Relaxed structures from a DFT study of interstitial O in amorphous In-Ga oxide (In:Ga = 3:1)

They can include metastable forms and reference structures, such as a clean host or a free molecule. Learned potentials proposed many of the starting structures, and made any amorphous part.

A periodic cell (Ga18In54O109, charge -2), relaxed in HSE06:
181
Lattice="13.2629 0 0 0 13.2629 0 0 0 13.2629" pbc="T T T"
Ga 2.163 3.335 0.016
O 4.336 10.13 0.132
In 10.47 12.693 0.059
O 1.449 1.379 0.226
O 6.269 3.034 0.171
O 5.108 7.511 0.356
Ga 7.538 1.503 0.463
O 10.684 8.707 0.51
O 7.729 8.987 0.936
O 4.113 12.824 0.854
O 0.741 4.185 0.987
In 7.475 4.66 1.009
O 12.356 11.694 1.043
O 9.012 0.525 1.083
In 11.995 4.991 1.082
O 0.988 9.31 1.125
O 9.515 11.156 1.133
In 2.576 10.799 1.16
In 10.162 2.247 1.47
In 4.018 6.108 1.505
O 2.023 6.795 1.547
In 9.183 7.537 1.518
In 5.673 9.193 1.545
O 6.382 11.34 1.619
O 3.082 2.803 1.685
O 5.656 4.934 1.946
In 11.214 10.142 1.995
In 5.088 2.951 2.15
O 10.621 6.13 2.114
O 6.567 1.294 2.16
O 11.608 3.385 2.288
O 1.604 12.315 2.287
In 1.806 1.28 2.412
O 8.573 3.545 2.426
In 8.155 10.682 2.648
In 5.319 12.895 2.604
In 1.412 4.706 2.846
O 7.974 6.364 2.819
In 0.615 7.904 2.751
O 4.683 7.699 3.014
O 3.552 10.352 3.023
Ga 13.051 12.274 2.997
O 9.637 9.171 3.111
O 13.181 0.837 3.197
O 3.334 5.094 3.408
O 11.294 11.815 3.391
O 10.153 1.476 3.541
O 13.247 6.061 3.522
O 12.432 9.211 3.525
O 3.591 0.565 3.619
In 9.593 5.147 3.612
O 6.692 9.341 3.554
In 7.854 2.276 3.962
In 6.542 7.175 3.99
In 12.097 2.412 4.147
O 0.964 3.114 4.08
Ga 3.556 8.754 4.056
In 2.673 11.933 4.143
O 8.466 12.076 4.136
Ga 10.052 12.976 4.109
O 5.707 2.69 4.185
O 1.769 8.544 4.354
O 5.643 11.993 4.447
O 0.626 11.476 4.6
In 10.758 8.911 4.842
O 11.082 4.23 4.874
Ga 6.007 10.254 5.021
O 8.372 4.063 5.09
Ga 3.982 5.226 5.091
O 5.805 5.504 5.105
O 10.138 6.87 5.088
Ga 0.339 9.723 5.283
In 4.417 1.742 5.439
In 12.234 5.913 5.458
O 4.501 9.325 5.533
O 8.258 1.142 5.607
O 10.833 0 5.769
O 3.499 6.867 5.824
O 12.828 7.86 5.873
In 7.066 12.761 5.899
O 2.474 1.411 6.045
O 6.963 7.755 5.974
O 2.987 11.86 6.126
In 1.322 3.153 6.157
O 3.604 3.81 6.231
Ga 6.988 4.657 6.211
O 11.981 10.302 6.165
O 12.565 2.408 6.319
In 1.567 7.377 6.486
O 9.525 9.348 6.517
O 6.95 10.719 6.508
O 0.923 5.256 6.566
In 9.927 4.083 6.66
In 8.866 7.306 6.743
O 5.388 0.476 6.755
O 1.485 9.462 6.82
In 5.107 7.692 6.939
In 12.243 12.261 6.89
Ga 2.347 0.002 7.114
Ga 9.624 0.668 7.053
O 6.38 3.317 7.3
O 11.26 5.498 7.346
O 8.283 5.374 7.356
O 8.496 12.542 7.546
In 3.1 10.417 7.613
Ga 8.515 10.607 7.585
O 0.608 0.051 7.774
O 9.454 2.414 7.764
O 5.338 5.938 8.052
In 11.4 9.433 8.051
In 4.555 3.907 8.201
O 11.134 0.271 8.312
In 12.509 1.935 8.343
O 4.686 9.282 8.257
O 1.131 3.08 8.354
Ga 1.268 5.107 8.507
O 1.931 6.917 8.494
O 10.009 7.64 8.505
O 3.117 12.442 8.608
In 5.033 0.189 8.79
O 7.565 9.182 8.827
O 12.529 11.155 8.767
O 3.98 2.004 8.861
In 7.701 2.944 8.9
Ga 11.573 6.422 8.918
O 9.871 10.612 8.924
O 12.559 8.027 9.017
O 6.275 11.816 9.294
O 12.951 5.183 9.41
Ga 6.004 10.001 9.375
O 2.923 4.572 9.598
O 2.016 10.239 9.624
In 0.98 12.167 9.607
O 6.678 1.297 9.787
Ga 8.782 8.16 9.791
In 6.19 5.958 9.903
In 1.182 8.241 9.934
In 10.93 12.118 9.999
In 2.363 2.505 10.064
O 6.016 3.907 10.071
O 12.055 2.172 10.346
O 9.054 3.609 10.334
O 8.008 6.572 10.371
In 7.614 12.856 10.644
O 1.654 0.642 10.677
O 11.018 6.316 10.733
O 9.558 0.23 10.97
O 4.575 6.567 10.983
O 5.242 9.478 10.962
O 12.786 12.548 11.132
Ga 3.055 5.535 11.22
O 1.406 6.395 11.267
O 9.564 8.676 11.309
In 3.338 10.543 11.265
O 4.335 12.374 11.312
In 12.928 4.959 11.447
In 10.235 2.267 11.459
In 5.67 2.374 11.511
In 9.39 5.264 11.523
O 1.08 3.349 11.639
O 13.214 9.009 11.665
O 2.75 8.553 11.761
In 13.233 1.334 11.916
O 3.651 2.217 11.863
O 7.446 11.208 11.898
In 11.421 7.971 11.98
Ga 4.564 8.114 12.008
O 10.784 11.113 11.959
O 6.616 0.568 12.387
O 11.211 4.191 12.432
In 2.961 0.268 12.457
In 13.039 10.936 12.502
O 1.861 11.504 12.519
In 8.936 10.02 12.718
O 3.275 4.868 12.927
In 5.697 11.852 12.913
O 11.43 1.272 13.04
O 12.67 6.551 13.05
In 1.258 7.666 13.031
O 8.863 2.797 13.06
O 8.57 6.007 13.24
